Relaxed crystal structures

Nd3SiTe2 (Immm), relaxed in r2SCAN+rVV10:
{"group": "Immm", "cell": {"a": 4.381, "b": 6.237, "c": 13.483}, "sites": [["Nd", "2a", 0, 0, 0], ["Nd", "4i", 0, 0, 0.3522], ["Si", "2d", 0.5, 0, 0.5], ["Te", "4j", 0.5, 0, 0.1723]]}

Ba2Si2Te (I-42d), relaxed in r2SCAN+rVV10:
{"group": "I-42d", "cell": {"a": 11.425, "c": 11.99}, "sites": [["Ba", "16e", 0.0087, 0.3115, 0.9105], ["Si", "16e", 0.0961, -0.0335, 0.9264], ["Te", "8d", 0.4863, 0.25, 0.125]]}

Ba4SiTe2 (I-42d), relaxed in r2SCAN+rVV10:
{"group": "I-42d", "cell": {"a": 10.23, "c": 10.485}, "sites": [["Ba", "16e", 0.0674, 0.3129, 0.9564], ["Si", "4a", 0, 0, 0], ["Te", "8d", 0.3836, 0.25, 0.125]]}

Li13AlSi2Te4 (P-4m2), relaxed in r2SCAN+rVV10:
{"group": "P-4m2", "cell": {"a": 4.453, "c": 19.404}, "sites": [["Al", "1a", 0, 0, 0], ["Li", "1b", 0.5, 0.5, 0], ["Si", "2g", 0, 0.5, 0.0754], ["Li", "2g", 0, 0.5, 0.923], ["Li", "2e", 0, 0, 0.1618], ["Li", "2f", 0.5, 0.5, 0.1602], ["Te", "2g", 0, 0.5, 0.7553], ["Li", "2e", 0, 0, 0.3294], ["Li", "2f", 0.5, 0.5, 0.3292], ["Te", "2g", 0, 0.5, 0.4147], ["Li", "1c", 0.5, 0.5, 0.5], ["Li", "1d", 0, 0, 0.5]]}

NaSrSiTe (P-4), relaxed in r2SCAN+rVV10:
{"group": "P-4", "cell": {"a": 6.567, "c": 11.913}, "sites": [["Na", "4h", 0.366, 0.2328, 0.1183], ["Si", "4h", 0.1359, 0.1204, 0.9257], ["Te", "4h", 0.2684, 0.2555, 0.3648], ["Sr", "4h", 0.771, 0.2448, 0.3547]]}

Ba3Si2Te2 (P2/c), relaxed in r2SCAN+rVV10:
{"group": "P2/c", "cell": {"a": 13.575, "b": 9.754, "c": 8.595, "beta": 96.26}, "sites": [["Ba", "4g", 0.1979, 0.6022, 0.0527], ["Ba", "4g", 0.1923, 0.1054, 0.0253], ["Ba", "2f", 0.5, 0.3817, 0.25], ["Ba", "2f", 0.5, 0.8837, 0.25], ["Te", "4g", 0.3555, 0.6352, 0.396], ["Te", "4g", 0.3405, 0.14, 0.3873], ["Si", "4g", 0.0632, 0.84, 0.1693], ["Si", "4g", 0.0549, 0.6561, 0.3637]]}

Ba3Si2Te2 (P2/c), relaxed in r2SCANh:
{"group": "P2/c", "cell": {"a": 13.621, "b": 9.809, "c": 8.663, "beta": 96.32}, "sites": [["Ba", "4g", 0.1978, 0.6024, 0.0545], ["Ba", "4g", 0.1926, 0.105, 0.0232], ["Ba", "2f", 0.5, 0.3812, 0.25], ["Ba", "2f", 0.5, 0.8825, 0.25], ["Te", "4g", 0.3558, 0.6343, 0.3963], ["Te", "4g", 0.3402, 0.1398, 0.3864], ["Si", "4g", 0.0631, 0.8394, 0.1702], ["Si", "4g", 0.0547, 0.6573, 0.3628]]}

Ba8Si2Te7 (P2/c), relaxed in r2SCAN+rVV10:
{"group": "P2/c", "cell": {"a": 33.78, "b": 9.872, "c": 8.602, "beta": 92.27}, "sites": [["Ba", "4g", 0.0785, 0.602, 0.9939], ["Ba", "4g", 0.0765, 0.1048, 0.0206], ["Ba", "4g", 0.1998, 0.622, 0.3653], ["Ba", "4g", 0.1977, 0.1214, 0.3682], ["Ba", "4g", 0.3192, 0.6247, 0.7194], ["Ba", "4g", 0.3193, 0.124, 0.721], ["Ba", "4g", 0.4397, 0.6249, 0.0734], ["Ba", "4g", 0.4398, 0.1249, 0.0734], ["Te", "4g", 0.1418, 0.6299, 0.6864], ["Te", "4g", 0.1349, 0.1404, 0.6939], ["Te", "4g", 0.2594, 0.6289, 0.0421], ["Te", "4g", 0.2585, 0.1245, 0.0451], ["Te", "4g", 0.3795, 0.6252, 0.3966], ["Te", "4g", 0.3795, 0.1255, 0.397], ["Te", "2f", 0.5, 0.3749, 0.25], ["Te", "2f", 0.5, 0.8749, 0.25], ["Si", "4g", 0.0254, 0.8396, 0.8454], ["Si", "4g", 0.022, 0.6581, 0.6491]]}

Ra3Si2Te2 (P2/c), relaxed in r2SCANh:
{"group": "P2/c", "cell": {"a": 13.942, "b": 10.073, "c": 8.91, "beta": 96.43}, "sites": [["Ra", "4g", 0.1962, 0.6009, 0.0532], ["Ra", "4g", 0.191, 0.103, 0.0254], ["Ra", "2f", 0.5, 0.382, 0.25], ["Ra", "2f", 0.5, 0.8832, 0.25], ["Te", "4g", 0.3548, 0.6356, 0.3958], ["Te", "4g", 0.3395, 0.1409, 0.387], ["Si", "4g", 0.0619, 0.8372, 0.1726], ["Si", "4g", 0.0541, 0.6602, 0.3596]]}

Ca16Si3Sb2Te7 (P1), relaxed in r2SCAN:
{"group": "P1", "cell": {"a": 9.319, "b": 9.321, "c": 9.519, "alpha": 90.05, "beta": 89.88, "gamma": 90}, "sites": [["Ca", "1a", 0.07, 0.322, 0.959], ["Ca", "1a", 0.9227, 0.6733, 0.9589], ["Ca", "1a", 0.3151, 0.9359, 0.0336], ["Ca", "1a", 0.6632, 0.0718, 0.033], ["Ca", "1a", 0.4303, 0.3079, 0.7884], ["Ca", "1a", 0.5583, 0.6864, 0.7828], ["Ca", "1a", 0.1891, 0.9329, 0.6942], ["Ca", "1a", 0.7998, 0.0661, 0.6955], ["Ca", "1a", 0.5552, 0.8113, 0.4526], ["Ca", "1a", 0.4332, 0.193, 0.446], ["Ca", "1a", 0.8059, 0.438, 0.5326], ["Ca", "1a", 0.1851, 0.5627, 0.5365], ["Ca", "1a", 0.9255, 0.8059, 0.2948], ["Ca", "1a", 0.0671, 0.1957, 0.2916], ["Ca", "1a", 0.6738, 0.4326, 0.2029], ["Ca", "1a", 0.3034, 0.561, 0.2017], ["Sb", "1a", -0.011, -0.0016, -0.0065], ["Sb", "1a", 0.3782, 0.2498, 0.1181], ["Si", "1a", 0.4956, 0.502, 0.4972], ["Si", "1a", -0.0112, 0.5007, 0.2441], ["Si", "1a", 0.495, -0.0028, 0.7409], ["Te", "1a", 0.605, 0.7505, 0.1175], ["Te", "1a", 0.2409, 0.6183, 0.868], ["Te", "1a", 0.7491, 0.3855, 0.867], ["Te", "1a", 0.8845, 0.7501, 0.6249], ["Te", "1a", 0.1059, 0.2492, 0.6235], ["Te", "1a", 0.7493, 0.1083, 0.3665], ["Te", "1a", 0.2411, 0.8855, 0.366]]}

Ca4SiTe2 (I-42d), relaxed in r2SCAN:
{"group": "I-42d", "cell": {"a": 9.25, "c": 9.543}, "sites": [["Ca", "16e", 0.0649, 0.3108, 0.9595], ["Si", "4a", 0, 0, 0], ["Te", "8d", 0.3905, 0.25, 0.125]]}

Ca16Si3BiSbTe7 (P1), relaxed in r2SCAN:
{"group": "P1", "cell": {"a": 9.338, "b": 9.338, "c": 9.527, "alpha": 90.06, "beta": 89.86, "gamma": 89.99}, "sites": [["Ca", "1a", 0.071, 0.325, 0.959], ["Ca", "1a", 0.9221, 0.6715, 0.959], ["Ca", "1a", 0.3174, 0.936, 0.0323], ["Ca", "1a", 0.661, 0.0731, 0.0314], ["Ca", "1a", 0.4303, 0.3086, 0.7877], ["Ca", "1a", 0.5585, 0.6872, 0.7821], ["Ca", "1a", 0.1903, 0.9336, 0.6917], ["Ca", "1a", 0.7985, 0.0669, 0.6927], ["Ca", "1a", 0.5546, 0.8118, 0.4516], ["Ca", "1a", 0.4338, 0.1942, 0.4452], ["Ca", "1a", 0.8058, 0.4393, 0.532], ["Ca", "1a", 0.1855, 0.5629, 0.5361], ["Ca", "1a", 0.9255, 0.8054, 0.2961], ["Ca", "1a", 0.0674, 0.1975, 0.2926], ["Ca", "1a", 0.6739, 0.4332, 0.2022], ["Ca", "1a", 0.3035, 0.5616, 0.2011], ["Bi", "1a", 0.989, 0.9992, 0.9928], ["Sb", "1a", 0.3782, 0.2506, 0.1176], ["Si", "1a", 0.4958, 0.5028, 0.4965], ["Si", "1a", 0.9888, 0.5014, 0.2437], ["Si", "1a", 0.495, 0.9979, 0.7399], ["Te", "1a", 0.605, 0.7509, 0.1168], ["Te", "1a", 0.2412, 0.619, 0.8672], ["Te", "1a", 0.7489, 0.386, 0.8661], ["Te", "1a", 0.8846, 0.7506, 0.6249], ["Te", "1a", 0.1059, 0.2501, 0.6233], ["Te", "1a", 0.7492, 0.109, 0.365], ["Te", "1a", 0.2412, 0.886, 0.3648]]}

Ca16Si3Sb2Te7 (P1), relaxed in r2SCAN+rVV10:
{"group": "P1", "cell": {"a": 9.279, "b": 9.278, "c": 9.472, "alpha": 90.04, "beta": 89.89, "gamma": 90}, "sites": [["Ca", "1a", 0.07, 0.322, 0.959], ["Ca", "1a", 0.9221, 0.6727, 0.9587], ["Ca", "1a", 0.3153, 0.9348, 0.0331], ["Ca", "1a", 0.6628, 0.0718, 0.0324], ["Ca", "1a", 0.4292, 0.3085, 0.7879], ["Ca", "1a", 0.5589, 0.6855, 0.7827], ["Ca", "1a", 0.1881, 0.9317, 0.6943], ["Ca", "1a", 0.8002, 0.0665, 0.6955], ["Ca", "1a", 0.5558, 0.8114, 0.4526], ["Ca", "1a", 0.4321, 0.1915, 0.4465], ["Ca", "1a", 0.8062, 0.4368, 0.5322], ["Ca", "1a", 0.1839, 0.5629, 0.5357], ["Ca", "1a", 0.9245, 0.8063, 0.2942], ["Ca", "1a", 0.0674, 0.1945, 0.2912], ["Ca", "1a", 0.6733, 0.4314, 0.2028], ["Ca", "1a", 0.3041, 0.5613, 0.2019], ["Sb", "1a", 0.9888, 0.998, 0.9933], ["Sb", "1a", 0.3778, 0.2493, 0.1179], ["Si", "1a", 0.4952, 0.5015, 0.4969], ["Si", "1a", 0.9887, 0.5003, 0.2442], ["Si", "1a", 0.4947, 0.9969, 0.7405], ["Te", "1a", 0.6052, 0.7499, 0.1173], ["Te", "1a", 0.2409, 0.618, 0.8678], ["Te", "1a", 0.7487, 0.3848, 0.8667], ["Te", "1a", 0.8841, 0.7497, 0.6248], ["Te", "1a", 0.1056, 0.2487, 0.6235], ["Te", "1a", 0.749, 0.1081, 0.3659], ["Te", "1a", 0.2409, 0.8851, 0.3656]]}

Ca16Si3Sb2Te7 (Pm), relaxed in r2SCAN+rVV10:
{"group": "Pm", "cell": {"a": 12.657, "b": 4.662, "c": 14.835, "beta": 89.81}, "sites": [["Te", "1a", 0.756, 0, 0.654], ["Te", "1a", 0.2606, 0, 0.87], ["Te", "1b", 0.2918, 0.5, 0.3712], ["Te", "1b", 0.79, 0.5, 0.147], ["Sb", "1a", 0.4572, 0, 0.1301], ["Si", "1a", 0.9741, 0, 0.3862], ["Si", "1b", 0.5845, 0.5, 0.889], ["Si", "1b", 0.0815, 0.5, 0.6357], ["Te", "1a", 0.4108, 0, 0.6105], ["Te", "1a", 0.9144, 0, 0.9133], ["Sb", "1b", 0.6388, 0.5, 0.4116], ["Te", "1b", 0.1361, 0.5, 0.1072], ["Ca", "1a", 0.2477, 0, 0.2272], ["Ca", "1a", 0.7664, 0, 0.3159], ["Ca", "1b", 0.786, 0.5, 0.8041], ["Ca", "1b", 0.2852, 0.5, 0.7137], ["Ca", "1a", 0.1588, 0, 0.5115], ["Ca", "1a", 0.6644, 0, 0.0054], ["Ca", "1b", 0.8896, 0.5, 0.5091], ["Ca", "1b", 0.3855, 0.5, 0.9976], ["Ca", "1a", 0.5114, 0, 0.8048], ["Ca", "1a", 0.0001, 0, 0.7106], ["Ca", "1b", 0.5557, 0.5, 0.2186], ["Ca", "1b", 1.0456, 0.5, 0.3087], ["Ca", "1a", 0.469, 0, 0.4069], ["Ca", "1a", 0.959, 0, 0.1218], ["Ca", "1b", 0.5893, 0.5, 0.6129], ["Ca", "1b", 0.0879, 0.5, 0.8981]]}
